Relaxed structures: P6/mmm TiB2(10-12) on I-43m Ca4Al6O13(100)

4 cells of TiB2(10-12) on 1 of Ca4Al6O13(100), with [14-5-3] along [001]; the film is strained by +2.6% and +1.0% in the plane and −0.2% along its normal. The learned potential PET-MAD placed the film on the substrate, for up to three pairs of terminations. DFT then relaxed up to 6 Å on each side of the interface, with the rest of the substrate held and the rest of the film rigid, and the same atoms of each slab alone.

The interface (30 Al, 64 B, 20 Ca, 65 O and 32 Ti atoms), relaxed in r2SCAN+rVV10:
211
Lattice="8.7841 0 0 0 8.7841 0 0 0 46.08" pbc="T T F"
Ca 3.032 1.887 6.729
O 0.798 2.04 6.653
Al 0.293 3.564 7.223
O 4.991 1.2 7.749
O 1.289 4.854 7.655
O 7.483 3.464 7.811
Ca 7.353 1.173 7.852
O 5.714 5.687 8.311
O 3.197 3.094 8.476
Al 6.621 4.373 9.032
Al 2.229 4.425 9.058
Al 4.478 2.107 9.168
Al 4.611 6.43 9.325
O 8.444 0.33 9.5
O 3.149 5.717 9.826
O 5.654 3.172 9.909
O 7.582 5.138 10.29
O 3.624 1.178 10.39
O 1.282 3.696 10.354
O 5.221 7.58 10.412
Ca 1.317 1.418 10.499
Ca 7.533 7.421 10.518
Al 0.001 4.402 11.312
Al 4.389 8.777 11.404
Ca 5.776 3.036 12.171
Ca 2.992 5.713 12.176
O 8.02 3.184 12.313
O 0.766 5.644 12.29
O 5.582 0.815 12.375
O 3.183 7.943 12.359
O 1.229 1.229 12.761
O 7.555 7.555 12.761
Al 2.196 0 13.548
Al 6.588 0 13.548
Al 0 2.196 13.548
O 4.392 4.392 13.548
Al 0 6.588 13.548
O 7.555 1.229 14.335
O 1.229 7.555 14.335
O 3.163 0.787 14.777
O 0.787 3.163 14.777
O 7.997 5.621 14.777
O 5.621 7.997 14.777
Ca 3.043 3.043 14.897
Ca 5.742 5.742 14.897
Al 4.392 0 15.744
Al 0 4.392 15.744
Ca 7.434 1.349 16.59
Ca 1.349 7.434 16.59
O 5.179 1.229 16.71
O 7.555 3.605 16.71
O 1.229 5.179 16.71
O 3.605 7.555 16.71
O 3.163 3.163 17.153
O 5.621 5.621 17.153
O 0 0 17.94
Al 4.392 2.196 17.94
Al 2.196 4.392 17.94
Al 6.588 4.392 17.94
Al 4.392 6.588 17.94
O 5.621 3.163 18.727
O 3.163 5.621 18.727
O 3.605 1.229 19.169
O 1.229 3.605 19.169
O 7.555 5.179 19.169
O 5.179 7.555 19.169
Ca 1.349 1.349 19.289
Ca 7.434 7.434 19.289
Al 4.392 0 20.136
Al 0 4.392 20.136
Ca 5.742 3.043 20.982
Ca 3.043 5.742 20.982
O 5.621 0.787 21.102
O 7.997 3.163 21.102
O 0.787 5.621 21.102
O 3.163 7.997 21.102
O 1.229 1.229 21.545
O 7.555 7.555 21.545
Al 2.196 0 22.332
Al 6.588 0 22.332
Al 0 2.196 22.332
O 4.392 4.392 22.332
Al 0 6.588 22.332
O 7.555 1.229 23.119
O 1.229 7.555 23.119
Ca 2.962 3.004 23.345
O 7.878 5.617 23.507
Ca 5.645 5.806 23.522
O 3.214 0.763 23.573
O 0.744 3.186 23.553
O 5.688 8.09 23.677
Al 8.655 4.375 24.472
Al 4.503 0.202 24.624
Ca 7.602 1.336 25.341
O 7.371 3.494 25.321
O 5.132 1.678 25.394
O 3.018 3.783 25.379
O 0.77 5.333 25.622
O 5.715 5.738 25.72
O 4.299 8.13 26.138
Ca 7.907 6.756 26.156
Al 3.883 2.615 26.271
Al 6.329 4.285 26.497
Al 2.159 4.822 26.512
Al 4.759 6.624 26.969
O 8.552 8.662 27.048
O 3.116 6.087 27.128
Ca 2.165 8.218 27.229
O 2.92 1.586 27.279
O 5.001 3.494 27.32
O 7.578 4.956 27.505
Ca 5.173 0.831 27.814
O 1.712 3.985 28.032
Al 8.746 3.901 28.32
O 8.755 2.126 28.604
Ti 8.596 0.047 29.108
Ti 2.059 2.085 29.166
Ti 4.357 4.234 29.218
Ti 6.483 6.322 29.286
B 1.383 7.122 29.74
B 3.623 0.466 29.842
B 5.841 2.641 29.88
B 8.058 4.854 30.022
B 2.004 8.694 30.037
B 4.24 2.068 30.143
B 8.614 6.504 30.106
B 6.432 4.233 30.182
Ti 8.058 2.617 30.62
Ti 1.465 4.891 30.62
Ti 3.649 7.071 30.589
Ti 5.846 0.466 30.697
B 0.95 0.99 31.049
B 3.127 3.193 30.992
B 5.313 5.377 31.033
B 7.517 7.588 30.985
B 1.497 2.634 31.447
B 3.68 4.826 31.44
B 8.088 0.433 31.456
B 5.889 7.01 31.461
Ti 3.145 0.966 31.991
Ti 5.338 3.158 32.016
Ti 7.546 5.36 32.037
Ti 0.956 7.563 31.965
B 7.027 1.488 32.436
B 0.439 3.689 32.426
B 2.622 5.886 32.406
B 4.819 8.07 32.42
B 5.384 0.925 32.888
B 7.585 3.124 32.892
B 0.992 5.328 32.873
B 3.183 7.518 32.861
Ti 0.469 1.457 33.321
Ti 2.656 3.661 33.309
Ti 4.848 5.851 33.315
Ti 7.051 8.047 33.318
B 4.319 1.99 33.802
B 6.517 4.186 33.812
B 8.719 6.388 33.802
B 2.126 8.578 33.795
B 2.688 1.426 34.243
B 4.884 3.622 34.249
B 0.495 8.017 34.238
B 7.085 5.82 34.257
Ti 6.547 1.962 34.704
Ti 8.743 4.158 34.704
Ti 2.155 6.354 34.704
Ti 4.351 8.55 34.704
B 8.218 0.291 35.154
B 1.63 2.487 35.154
B 3.826 4.683 35.154
B 6.022 6.879 35.154
B -0.001 1.922 35.604
B 2.195 4.118 35.604
B 4.391 6.314 35.604
B 6.587 8.51 35.604
Ti 1.667 0.254 36.076
Ti 3.863 2.45 36.076
Ti 6.059 4.646 36.076
Ti 8.255 6.842 36.076
B 5.521 0.791 36.52
B 7.717 2.987 36.52
B 1.129 5.183 36.52
B 3.325 7.379 36.52
B 3.884 0.233 36.976
B 6.08 2.429 36.976
B 8.276 4.625 36.976
B 1.688 6.821 36.976
Ti 7.784 0.724 37.394
Ti 1.196 2.92 37.394
Ti 3.392 5.116 37.394
Ti 5.588 7.312 37.394
B 2.818 1.298 37.961
B 5.014 3.494 37.961
B 7.21 5.69 37.961
B 0.622 7.886 37.961
B 1.184 0.737 38.379
B 3.38 2.933 38.379
B 5.576 5.129 38.379
B 7.772 7.325 38.379
Ti 5.09 1.223 38.795
Ti 7.286 3.419 38.795
Ti 0.698 5.615 38.795
Ti 2.894 7.811 38.795
B 0.066 1.857 39.181
B 2.262 4.053 39.181
B 4.458 6.249 39.181
B 6.654 8.445 39.181
B 7.207 1.305 39.464
B 0.619 3.501 39.464
B 2.815 5.697 39.464
B 5.011 7.893 39.464

The strained slab of P6/mmm TiB2(10-12) alone (64 B and 32 Ti atoms), relaxed in r2SCAN+rVV10:
96
Lattice="8.7841 0 0 0 8.7841 0 0 0 24" pbc="T T F"
Ti 2.027 2.088 6.952
Ti 4.222 4.283 6.952
Ti 6.419 6.48 6.952
Ti 8.614 8.675 6.952
B 3.616 0.498 7.375
B 5.812 2.694 7.375
B 8.008 4.89 7.375
B 1.42 7.086 7.375
B 4.225 2.085 7.653
B 6.421 4.281 7.653
B 8.617 6.477 7.653
B 2.029 8.673 7.653
Ti 5.838 0.472 8.211
Ti 8.034 2.668 8.211
Ti 1.446 4.864 8.211
Ti 3.642 7.06 8.211
B 0.929 0.989 8.634
B 3.125 3.185 8.634
B 5.321 5.381 8.634
B 7.517 7.577 8.634
B 8.074 0.432 9.083
B 1.486 2.628 9.083
B 3.682 4.824 9.083
B 5.878 7.02 9.084
Ti 3.147 0.967 9.597
Ti 5.343 3.163 9.597
Ti 7.539 5.359 9.597
Ti 0.951 7.555 9.597
B 7.012 1.494 10.018
B 0.424 3.69 10.018
B 2.62 5.886 10.018
B 4.816 8.082 10.018
B 5.381 0.929 10.469
B 7.577 3.125 10.469
B 0.989 5.321 10.468
B 3.185 7.517 10.469
Ti 0.462 1.456 10.92
Ti 2.658 3.652 10.92
Ti 4.854 5.848 10.92
Ti 7.05 8.044 10.92
B 4.324 1.985 11.398
B 6.521 4.181 11.398
B 8.717 6.377 11.398
B 2.128 8.573 11.398
B 2.693 1.421 11.841
B 4.889 3.617 11.841
B 7.085 5.813 11.841
B 0.497 8.009 11.841
Ti 6.552 1.955 12.301
Ti 8.748 4.151 12.301
Ti 2.159 6.347 12.301
Ti 4.356 8.543 12.301
B 8.222 0.284 12.751
B 1.634 2.48 12.751
B 3.83 4.676 12.751
B 6.026 6.872 12.751
B 0.004 1.915 13.201
B 2.2 4.111 13.201
B 4.396 6.307 13.201
B 6.592 8.503 13.201
Ti 1.671 0.246 13.673
Ti 3.867 2.442 13.673
Ti 6.063 4.638 13.673
Ti 8.259 6.834 13.673
B 5.525 0.783 14.117
B 7.721 2.979 14.117
B 1.133 5.176 14.117
B 3.329 7.372 14.117
B 3.888 0.226 14.573
B 6.084 2.421 14.573
B 8.28 4.617 14.573
B 1.692 6.814 14.573
Ti 7.789 0.717 14.992
Ti 1.2 2.913 14.992
Ti 3.397 5.109 14.992
Ti 5.593 7.305 14.992
B 2.822 1.291 15.559
B 5.019 3.487 15.559
B 7.215 5.683 15.559
B 0.626 7.879 15.559
B 1.188 0.73 15.976
B 3.384 2.926 15.976
B 5.58 5.122 15.976
B 7.776 7.318 15.976
Ti 5.094 1.216 16.393
Ti 7.29 3.412 16.393
Ti 0.702 5.607 16.393
Ti 2.898 7.803 16.393
B 0.07 1.85 16.778
B 2.266 4.046 16.778
B 4.462 6.242 16.778
B 6.658 8.438 16.778
B 7.211 1.298 17.061
B 0.623 3.494 17.061
B 2.819 5.69 17.061
B 5.015 7.886 17.061

The interface (30 Al, 64 B, 20 Ca, 65 O and 32 Ti atoms), relaxed in r2SCAN+rVV10:
211
Lattice="8.7841 0 0 0 8.7841 0 0 0 46.08" pbc="T T F"
Ca 3.032 1.887 6.735
O 0.798 2.04 6.659
Al 0.293 3.564 7.229
O 1.289 4.854 7.661
O 4.991 1.2 7.755
O 7.483 3.464 7.817
Ca 7.353 1.173 7.858
O 5.714 5.687 8.317
O 3.197 3.094 8.482
Al 6.621 4.373 9.038
Al 2.229 4.425 9.064
Al 4.478 2.107 9.174
Al 4.611 6.43 9.331
O 8.444 0.33 9.506
O 3.149 5.717 9.832
O 5.654 3.172 9.915
O 7.582 5.138 10.295
O 3.624 1.178 10.396
O 1.282 3.696 10.36
O 5.221 7.58 10.418
Ca 1.317 1.418 10.505
Ca 7.533 7.421 10.524
Al 0.001 4.402 11.318
Al 4.389 8.777 11.41
Ca 5.776 3.036 12.177
Ca 2.992 5.713 12.182
O 8.02 3.184 12.319
O 0.766 5.644 12.296
O 5.582 0.815 12.381
O 3.183 7.943 12.364
O 1.229 1.229 12.766
O 7.555 7.555 12.766
Al 2.196 0 13.553
Al 6.588 0 13.553
Al 0 2.196 13.553
O 4.392 4.392 13.553
Al 0 6.588 13.553
O 7.555 1.229 14.341
O 1.229 7.555 14.341
O 3.163 0.787 14.783
O 0.787 3.163 14.783
O 7.997 5.621 14.783
O 5.621 7.997 14.783
Ca 3.043 3.043 14.903
Ca 5.742 5.742 14.903
Al 4.392 0 15.75
Al 0 4.392 15.75
Ca 7.434 1.349 16.596
Ca 1.349 7.434 16.596
O 5.179 1.229 16.716
O 7.555 3.605 16.716
O 1.229 5.179 16.716
O 3.605 7.555 16.716
O 3.163 3.163 17.159
O 5.621 5.621 17.159
O 0 0 17.946
Al 4.392 2.196 17.946
Al 2.196 4.392 17.946
Al 6.588 4.392 17.946
Al 4.392 6.588 17.946
O 5.621 3.163 18.733
O 3.163 5.621 18.733
O 3.605 1.229 19.175
O 1.229 3.605 19.175
O 7.555 5.179 19.175
O 5.179 7.555 19.175
Ca 1.349 1.349 19.295
Ca 7.434 7.434 19.295
Al 4.392 0 20.142
Al 0 4.392 20.142
Ca 5.742 3.043 20.988
Ca 3.043 5.742 20.988
O 5.621 0.787 21.108
O 7.997 3.163 21.108
O 0.787 5.621 21.108
O 3.163 7.997 21.108
O 1.229 1.229 21.551
O 7.555 7.555 21.551
Al 2.196 0 22.338
Al 6.588 0 22.338
Al 0 2.196 22.338
O 4.392 4.392 22.338
Al 0 6.588 22.338
O 7.555 1.229 23.125
O 1.229 7.555 23.125
O 7.918 5.571 23.424
Ca 2.942 3.104 23.569
O 5.592 8.001 23.609
O 3.201 0.777 23.673
O 0.645 2.973 23.726
Ca 5.746 5.71 23.835
Al 8.74 4.43 24.427
Al 4.55 0.139 24.679
O 1.521 5.088 24.836
Ca 7.888 1.672 25.273
Ca 1.57 7.285 25.331
O 7.37 3.983 25.438
O 5.509 1.354 25.643
O 3.439 3.265 25.796
O 3.792 8.008 26.025
O 0.346 0.095 26.083
O 5.552 5.895 26.165
Al 2.176 4.397 26.304
Al 4.672 2.511 26.725
O 0.965 3.25 26.801
Ca 1.975 1.201 26.878
Al 6.658 4.734 26.854
Al 4.205 6.579 27.044
O 2.653 5.841 27.098
O 5.777 3.444 27.698
Ca 6.189 0.488 27.774
O 4.053 1.36 27.936
O 7.991 5.013 27.989
O 7.941 1.868 28.204
Al 0.046 3.453 28.272
B 5.411 6.083 29.203
B 8.346 1.049 29.382
B 3.331 3.805 29.366
B 7.823 8.06 29.37
B 1.315 1.482 29.456
B 1.764 3.159 29.65
B 3.89 5.434 29.589
B 6.147 7.561 29.635
Ti 3.463 1.596 29.771
Ti 5.487 3.821 29.779
Ti 7.724 5.914 29.774
Ti 1.127 8.162 30.014
B 0.638 4.267 30.414
B 2.805 6.511 30.431
B 5.048 8.671 30.436
B 7.219 2.108 30.56
B 5.598 1.555 30.842
B 1.172 5.936 30.825
B 3.39 8.134 30.826
B 7.771 3.716 30.853
Ti 0.609 2.082 31.416
Ti 2.805 4.322 31.401
Ti 5.021 6.494 31.387
Ti 7.219 8.725 31.368
B 6.703 4.808 31.737
B 2.33 0.419 31.773
B 4.513 2.619 31.755
B 0.115 6.983 31.788
B 5.074 4.251 32.215
B 7.263 6.433 32.226
B 0.678 8.634 32.242
B 2.891 2.052 32.253
Ti 4.54 0.4 32.691
Ti 6.713 2.604 32.738
Ti 0.131 4.777 32.695
Ti 2.329 6.987 32.697
B 8.405 0.909 33.187
B 1.815 3.111 33.175
B 4.016 5.31 33.169
B 6.205 7.501 33.166
B 6.768 0.348 33.62
B 0.182 2.547 33.633
B 2.376 4.748 33.619
B 4.571 6.945 33.615
Ti 1.851 0.881 34.069
Ti 4.038 3.08 34.069
Ti 6.241 5.279 34.069
Ti 8.434 7.468 34.067
B 5.707 1.415 34.536
B 7.903 3.611 34.536
B 1.315 5.808 34.536
B 3.51 8.004 34.536
B 4.081 0.845 34.981
B 6.277 3.041 34.981
B 8.473 5.237 34.981
B 1.885 7.433 34.981
Ti 7.941 1.378 35.443
Ti 1.353 3.574 35.443
Ti 3.549 5.77 35.443
Ti 5.745 7.966 35.443
B 3.02 1.905 35.908
B 5.216 4.101 35.908
B 7.412 6.297 35.908
B 0.824 8.493 35.908
B 1.386 1.344 36.342
B 3.582 3.54 36.342
B 5.777 5.736 36.342
B 7.974 7.932 36.342
Ti 5.253 1.867 36.778
Ti 7.449 4.063 36.778
Ti 0.861 6.259 36.778
Ti 3.057 8.455 36.778
B 6.912 0.209 37.281
B 0.324 2.405 37.281
B 2.52 4.601 37.281
B 4.716 6.797 37.281
B 7.475 1.842 37.736
B 0.887 4.038 37.736
B 3.083 6.234 37.736
B 5.279 8.431 37.736
Ti 0.378 0.155 38.164
Ti 2.574 2.351 38.164
Ti 4.77 4.547 38.164
Ti 6.966 6.743 38.164
B 4.189 0.737 38.763
B 6.385 2.933 38.763
B 8.581 5.129 38.763
B 1.993 7.325 38.763
B 2.579 0.151 38.997
B 4.774 2.347 38.997
B 6.971 4.543 38.997
B 0.383 6.739 38.997
Ti 6.42 0.701 39.44
Ti 8.616 2.897 39.44
Ti 2.028 5.093 39.44
Ti 4.224 7.289 39.44

The strained slab of P6/mmm TiB2(10-12) alone (64 B and 32 Ti atoms), relaxed in r2SCAN+rVV10:
96
Lattice="8.7841 0 0 0 8.7841 0 0 0 24" pbc="T T F"
B 1.2 1.533 6.942
B 3.396 3.729 6.942
B 5.592 5.925 6.942
B 7.788 8.121 6.942
B 8.348 0.973 7.244
B 1.76 3.169 7.244
B 3.956 5.365 7.244
B 6.152 7.561 7.244
Ti 3.332 1.597 7.6
Ti 5.528 3.793 7.6
Ti 7.724 5.989 7.6
Ti 1.136 8.185 7.6
B 7.226 2.095 8.025
B 0.638 4.291 8.025
B 2.834 6.487 8.025
B 5.03 8.683 8.026
B 5.59 1.536 8.437
B 7.785 3.732 8.437
B 1.197 5.928 8.437
B 3.393 8.124 8.437
Ti 0.632 2.102 9
Ti 2.828 4.298 9
Ti 5.024 6.494 9
Ti 7.22 8.69 9
B 2.331 0.402 9.404
B 4.527 2.598 9.404
B 6.723 4.794 9.404
B 0.135 6.99 9.404
B 2.893 2.036 9.876
B 5.089 4.232 9.876
B 7.285 6.428 9.876
B 0.697 8.624 9.876
Ti 4.549 0.38 10.321
Ti 6.745 2.576 10.321
Ti 0.157 4.772 10.321
Ti 2.353 6.968 10.321
B 8.413 0.908 10.794
B 1.825 3.104 10.794
B 4.021 5.3 10.794
B 6.217 7.496 10.794
B 6.781 0.344 11.242
B 0.193 2.54 11.242
B 2.389 4.736 11.242
B 4.585 6.932 11.242
Ti 1.86 0.873 11.7
Ti 4.056 3.069 11.7
Ti 6.252 5.265 11.7
Ti 8.448 7.461 11.7
B 5.719 1.406 12.159
B 7.915 3.602 12.159
B 1.327 5.798 12.159
B 3.523 7.994 12.159
B 4.094 0.836 12.605
B 6.29 3.032 12.605
B 8.486 5.228 12.605
B 1.898 7.424 12.605
Ti 7.954 1.368 13.066
Ti 1.365 3.564 13.066
Ti 3.561 5.76 13.066
Ti 5.758 7.956 13.066
B 3.033 1.895 13.532
B 5.229 4.091 13.532
B 7.425 6.287 13.532
B 0.837 8.483 13.532
B 1.398 1.335 13.966
B 3.594 3.531 13.966
B 5.79 5.727 13.966
B 7.986 7.923 13.966
Ti 5.266 1.858 14.401
Ti 7.462 4.054 14.401
Ti 0.874 6.25 14.401
Ti 3.07 8.446 14.401
B 6.925 0.199 14.904
B 0.337 2.395 14.904
B 2.533 4.591 14.904
B 4.729 6.787 14.904
B 7.488 1.833 15.36
B 0.9 4.029 15.36
B 3.096 6.225 15.36
B 5.292 8.421 15.36
Ti 0.391 0.145 15.788
Ti 2.587 2.341 15.788
Ti 4.783 4.537 15.788
Ti 6.979 6.733 15.788
B 4.202 0.727 16.387
B 6.398 2.923 16.387
B 8.594 5.119 16.387
B 2.006 7.316 16.387
B 2.591 0.142 16.62
B 4.787 2.338 16.62
B 6.983 4.534 16.62
B 0.395 6.73 16.62
Ti 6.433 0.692 17.064
Ti 8.629 2.888 17.064
Ti 2.041 5.084 17.064
Ti 4.237 7.28 17.064
